Relaxed surfaces of AlPd2Li2 (I4/mmm)

Miller indices refer to the conventional cell with roughly a = 3.0 Å, c = 16.3 Å. A slab's termination, or an adsorbate's site, needn't be the most stable one. Unless it was free, the lattice is the bulk crystal's, which may come from another functional.

A (001) slab (1 Al, 2 Li and 2 Pd atoms), relaxed in RPBE:
5
Lattice="3.0456 0 0 0 3.0456 0 0 0 20.5081" pbc="T T F"
Li 0 0 7.167
Pd 1.523 1.523 8.747
Al 0 0 10.254
Pd 1.523 1.523 11.761
Li 0 0 13.341

A (001) slab with H added as an adsorbate (4 Al, 1 H, 8 Li and 8 Pd atoms), relaxed in RPBE with the first 12 atoms held:
21
Lattice="6.0912 0 0 0 6.0912 0 0 0 20.5081" pbc="T T F"
Li 0 0 5.917
Li 3.046 0 5.917
Li 0 3.046 5.917
Li 3.046 3.046 5.917
Pd 1.523 1.523 7.497
Pd 4.568 1.523 7.497
Pd 1.523 4.568 7.497
Pd 4.568 4.568 7.497
Al 0 0 9.004
Al 3.046 0 9.004
Al 0 3.046 9.004
Al 3.046 3.046 9.004
Pd 4.568 1.523 10.46
Pd 1.523 4.568 10.46
Pd 4.568 4.568 10.536
Pd 1.523 1.523 10.574
Li 0.017 0.017 12.087
Li 3.028 0.017 12.087
Li 0.017 3.028 12.087
Li 3.028 3.028 12.087
H 1.523 1.523 12.348

A (001) slab with CO added as an adsorbate (4 Al, 1 C, 8 Li, 1 O and 8 Pd atoms), relaxed in RPBE with the first 12 atoms held:
22
Lattice="6.0912 0 0 0 6.0912 0 0 0 20.5081" pbc="T T F"
Li 0 0 5.917
Li 3.046 0 5.917
Li 0 3.046 5.917
Li 3.046 3.046 5.917
Pd 1.523 1.523 7.497
Pd 4.568 1.523 7.497
Pd 1.523 4.568 7.497
Pd 4.568 4.568 7.497
Al 0 0 9.004
Al 3.046 0 9.004
Al 0 3.046 9.004
Al 3.046 3.046 9.004
Pd 4.56 1.523 10.431
Pd 1.536 4.568 10.498
Pd 4.577 4.568 10.541
Pd 1.558 1.523 10.643
Li 3.117 0.014 12.226
Li 6.043 0.044 12.169
Li 3.116 3.031 12.227
Li 6.043 3.002 12.168
C 1.453 1.522 12.75
O 2.462 1.521 13.484

A (001) slab with CO added as an adsorbate (4 Al, 1 C, 8 Li, 1 O and 8 Pd atoms), relaxed in RPBE with the first 12 atoms held:
22
Lattice="6.0912 0 0 0 6.0912 0 0 0 20.5081" pbc="T T F"
Li 0 0 5.917
Li 3.046 0 5.917
Li 0 3.046 5.917
Li 3.046 3.046 5.917
Pd 1.523 1.523 7.497
Pd 4.568 1.523 7.497
Pd 1.523 4.568 7.497
Pd 4.568 4.568 7.497
Al 0 0 9.004
Al 3.046 0 9.004
Al 0 3.046 9.004
Al 3.046 3.046 9.004
Pd 1.519 1.519 10.51
Pd 4.572 1.519 10.51
Pd 1.519 4.572 10.51
Pd 4.573 4.573 10.511
Li 3.045 0 12.118
Li 0 3.045 12.118
Li 3.046 3.046 12.099
Li 0 0 12.237
C 0.023 0.023 14.357
O 0.038 0.038 15.51
